Relaxed surfaces of Y5AgTe4 (I4/m)

Miller indices refer to the conventional cell with roughly a = 9.7 Å, c = 6.1 Å. A slab's termination, or an adsorbate's site, needn't be the most stable one. Unless it was free, the lattice is the bulk crystal's, which may come from another functional.

A (001) slab (4 Ag, 16 Te and 20 Y atoms), relaxed in r2SCAN+rVV10:
40
Lattice="9.6388 0 0 0 9.6388 0 0 0 24.5034" pbc="T T F"
Te 6.696 0.939 7.385
Te 0.939 2.942 7.385
Te 8.7 6.696 7.385
Te 2.942 8.7 7.385
Ag 4.819 4.819 7.832
Y 3.841 1.999 7.854
Y 7.64 3.841 7.854
Y 1.999 5.798 7.854
Y 5.798 7.64 7.854
Y 0 0 7.983
Y 6.916 0.938 10.592
Y 0.938 2.723 10.592
Y 8.701 6.916 10.592
Y 2.723 8.701 10.592
Ag 0 0 10.787
Te 3.941 1.875 10.822
Te 7.764 3.941 10.822
Y 4.819 4.819 10.752
Te 1.875 5.698 10.822
Te 5.698 7.764 10.822
Te 6.694 0.878 13.682
Te 0.878 2.945 13.682
Ag 4.819 4.819 13.717
Te 8.76 6.694 13.682
Te 2.945 8.76 13.682
Y 0 0 13.751
Y 3.882 2.097 13.911
Y 7.542 3.882 13.911
Y 2.097 5.757 13.911
Y 5.757 7.542 13.911
Y 4.819 4.819 16.52
Y 6.818 0.979 16.649
Y 0.979 2.821 16.649
Y 8.66 6.818 16.649
Y 2.821 8.66 16.649
Ag 0 0 16.671
Te 3.88 1.877 17.118
Te 7.762 3.88 17.118
Te 1.877 5.758 17.118
Te 5.758 7.762 17.118

A (310) slab (4 Ag, 16 Te and 20 Y atoms), relaxed in r2SCAN+rVV10:
40
Lattice="6.1356 0 0 3.0678 15.2402 0 0 0 24.7567" pbc="T T F"
Te 6.136 0.022 7.458
Te 3.068 3.062 7.516
Te 6.136 12.129 7.536
Te 3.068 9.182 7.586
Ag 6.136 6.061 7.783
Y 3.068 6.102 7.993
Y 6.136 9.055 8.04
Y 6.136 3.045 8.053
Y 3.068 12.247 8.071
Y 6.136 15.238 8.179
Y 6.136 6.127 10.586
Y 3.068 2.911 10.709
Y 6.136 12.336 10.707
Y 3.068 15.223 10.686
Y 3.068 9.074 10.754
Ag 3.068 0.004 10.997
Te 6.136 3.059 11.038
Te 3.068 6.013 10.987
Te 6.136 9.231 10.995
Te 3.068 12.118 11.002
Te 6.136 6.086 13.719
Te 3.068 3.131 13.77
Ag 3.068 9.14 13.76
Te 6.136 12.266 13.754
Te 3.068 15.154 13.762
Y 3.068 0.07 14.003
Y 3.068 6.233 14.048
Y 3.068 12.048 14.049
Y 6.136 9.162 14.071
Y 6.136 3.017 14.171
Y 3.068 9.147 16.578
Y 6.136 0.09 16.717
Y 6.136 6.099 16.704
Y 6.136 12.137 16.686
Y 3.068 3.042 16.764
Ag 6.136 3.083 16.974
Te 3.068 6.082 17.241
Te 3.068 12.255 17.221
Te 6.136 15.202 17.171
Te 6.136 9.122 17.299

A (110) slab (2 Ag, 8 Te and 10 Y atoms), relaxed in r2SCAN+rVV10:
20
Lattice="6.1356 0 0 3.0678 6.8156 0 0 0 27.5389" pbc="T T F"
Te 6.136 1.551 7.465
Y 3.068 1.362 8.017
Te 3.068 4.198 8.839
Y 6.136 4.126 9.182
Y 6.136 0.053 10.276
Ag 6.136 6.763 10.376
Y 3.068 2.585 11.614
Te 6.136 2.694 11.844
Te 3.068 5.38 13.041
Y 6.136 5.55 12.963
Te 3.068 1.436 14.498
Y 6.136 1.265 14.576
Te 6.136 4.121 15.695
Y 3.068 4.231 15.925
Ag 6.136 0.053 17.163
Y 6.136 6.763 17.263
Y 6.136 2.69 18.356
Te 3.068 2.617 18.7
Y 3.068 5.454 19.521
Te 6.136 5.265 20.074

A (001) slab (3 Ag, 12 Te and 15 Y atoms), relaxed in RPBE:
30
Lattice="9.7818 0 0 0 9.7818 0 0 0 21.5268" pbc="T T F"
Te 3.894 1.925 7.388
Te 7.857 3.894 7.388
Te 1.925 5.888 7.388
Te 5.888 7.857 7.388
Ag 0 0 7.738
Y 6.825 1.013 7.834
Y 1.013 2.957 7.834
Y 8.768 6.825 7.834
Y 2.957 8.768 7.834
Y 4.891 4.891 7.962
Y 0 0 10.763
Te 6.78 0.857 10.763
Y 3.938 2.167 10.763
Te 0.857 3.002 10.763
Y 7.615 3.938 10.763
Ag 4.891 4.891 10.763
Y 2.167 5.844 10.763
Te 8.925 6.78 10.763
Y 5.844 7.615 10.763
Te 3.002 8.925 10.763
Y 4.891 4.891 13.565
Y 6.825 1.013 13.693
Y 1.013 2.957 13.693
Y 8.768 6.825 13.693
Y 2.957 8.768 13.693
Ag 0 0 13.789
Te 3.894 1.925 14.138
Te 7.857 3.894 14.138
Te 1.925 5.888 14.138
Te 5.888 7.857 14.138

A (001) slab with H added as an adsorbate (3 Ag, 1 H, 12 Te and 15 Y atoms), relaxed in RPBE with the first 20 atoms held:
31
Lattice="9.7818 0 0 0 9.7818 0 0 0 21.5268" pbc="T T F"
Te 3.894 1.925 6.138
Te 7.857 3.894 6.138
Te 1.925 5.888 6.138
Te 5.888 7.857 6.138
Ag 0 0 6.488
Y 6.825 1.013 6.584
Y 1.013 2.957 6.584
Y 8.768 6.825 6.584
Y 2.957 8.768 6.584
Y 4.891 4.891 6.712
Y 0 0 9.513
Te 6.78 0.857 9.513
Y 3.938 2.167 9.513
Te 0.857 3.002 9.513
Y 7.615 3.938 9.513
Ag 4.891 4.891 9.513
Y 2.167 5.844 9.513
Te 8.925 6.78 9.513
Y 5.844 7.615 9.513
Te 3.002 8.925 9.513
Y 4.854 4.846 12.305
Y 1.043 2.949 12.437
Y 2.882 8.807 12.43
Y 6.971 0.839 12.499
Y 8.717 7.015 12.491
Ag 0.084 0.064 12.564
Te 7.868 3.904 12.834
Te 5.734 7.773 12.835
Te 3.978 1.901 12.883
Te 1.886 5.913 12.875
H 8.38 9.087 13.502

A (001) slab with H added as an adsorbate (3 Ag, 1 H, 12 Te and 15 Y atoms), relaxed in RPBE with the first 20 atoms held:
31
Lattice="9.7818 0 0 0 9.7818 0 0 0 21.5268" pbc="T T F"
Te 3.894 1.925 6.138
Te 7.857 3.894 6.138
Te 1.925 5.888 6.138
Te 5.888 7.857 6.138
Ag 0 0 6.488
Y 6.825 1.013 6.584
Y 1.013 2.957 6.584
Y 8.768 6.825 6.584
Y 2.957 8.768 6.584
Y 4.891 4.891 6.712
Y 0 0 9.513
Te 6.78 0.857 9.513
Y 3.938 2.167 9.513
Te 0.857 3.002 9.513
Y 7.615 3.938 9.513
Ag 4.891 4.891 9.513
Y 2.167 5.844 9.513
Te 8.925 6.78 9.513
Y 5.844 7.615 9.513
Te 3.002 8.925 9.513
Y 4.852 4.895 12.306
Y 1.004 3.001 12.433
Y 8.707 6.854 12.431
Y 2.86 8.819 12.419
Y 6.824 0.99 12.525
Ag 9.72 0.04 12.616
Te 7.835 3.93 12.841
Te 3.866 1.945 12.913
Te 1.882 5.922 12.883
Te 5.809 7.837 12.859
H 8.362 0.433 13.895

A (001) slab with H added as an adsorbate (3 Ag, 1 H, 12 Te and 15 Y atoms), relaxed in RPBE with the first 20 atoms held:
31
Lattice="9.7818 0 0 0 9.7818 0 0 0 21.5268" pbc="T T F"
Te 3.894 1.925 6.138
Te 7.857 3.894 6.138
Te 1.925 5.888 6.138
Te 5.888 7.857 6.138
Ag 0 0 6.488
Y 6.825 1.013 6.584
Y 1.013 2.957 6.584
Y 8.768 6.825 6.584
Y 2.957 8.768 6.584
Y 4.891 4.891 6.712
Y 0 0 9.513
Te 6.78 0.857 9.513
Y 3.938 2.167 9.513
Te 0.857 3.002 9.513
Y 7.615 3.938 9.513
Ag 4.891 4.891 9.513
Y 2.167 5.844 9.513
Te 8.925 6.78 9.513
Y 5.844 7.615 9.513
Te 3.002 8.925 9.513
Y 4.891 4.891 12.306
Y 6.919 0.993 12.455
Y 0.993 2.863 12.455
Y 8.788 6.919 12.455
Y 2.863 8.788 12.455
Ag 0 0 12.551
Te 3.937 1.913 12.864
Te 7.869 3.937 12.864
Te 1.913 5.845 12.864
Te 5.845 7.869 12.864
H 0 0 14.284
